Relaxed surfaces of InSiSe3 (R-3)

Miller indices refer to the conventional cell with roughly a = 6.5 Å, c = 20.2 Å. A slab's termination, or an adsorbate's site, needn't be the most stable one. Unless it was free, the lattice is the bulk crystal's, which may come from another functional.

A (0001) slab (4 In, 12 Se and 4 Si atoms), relaxed in r2SCAN+rVV10:
20
Lattice="6.5203 0 0 -3.2602 5.6468 0 0 0 24.6547" pbc="T T F"
Se 2.188 0 7.167
Se -1.094 1.895 7.167
Se 2.166 3.752 7.167
Si 0 0 7.807
In 3.26 1.882 8.931
In 0 3.765 8.931
Si 0 0 10.085
Se 1.097 1.902 10.702
Se -2.162 3.746 10.702
Se 1.064 5.646 10.702
Se 2.162 0.019 13.952
Se 5.423 1.863 13.952
Se 2.196 3.765 13.952
Si 0 3.765 14.57
In 0 0 15.723
In 3.26 1.882 15.724
Si 0 3.765 16.848
Se 4.354 0.013 17.488
Se 1.094 1.87 17.488
Se 4.332 3.764 17.488

A (0001) slab (6 In, 18 Se and 6 Si atoms), relaxed in r2SCAN+rVV10 with the first 10 atoms held:
30
Lattice="6.5203 0 0 -3.2602 5.6468 0 0 0 31.434" pbc="T T F"
Se 2.163 0.017 13.949
Se 5.424 1.864 13.949
Se 2.194 3.765 13.949
Si 0 3.765 14.577
In 0 0 15.716
In 3.26 1.882 15.718
Si 0 3.765 16.857
Se 4.356 0.018 17.485
Se 1.098 1.865 17.485
Se 4.327 3.764 17.485
Se 2.188 0 7.167
Se -1.094 1.895 7.167
Se 2.166 3.752 7.167
Si 0 0 7.807
In 3.26 1.882 8.931
In 0 3.765 8.931
Si 0 0 10.085
Se 1.097 1.902 10.702
Se -2.162 3.746 10.702
Se 1.064 5.646 10.702
Se -1.064 1.883 20.732
Se 2.162 3.783 20.732
Se -1.097 5.627 20.732
Si 3.26 1.882 21.349
In 0 0 22.503
In 0 3.765 22.503
Si 3.26 1.882 23.627
Se 1.072 1.882 24.267
Se -2.166 3.777 24.267
Se 1.094 5.634 24.267
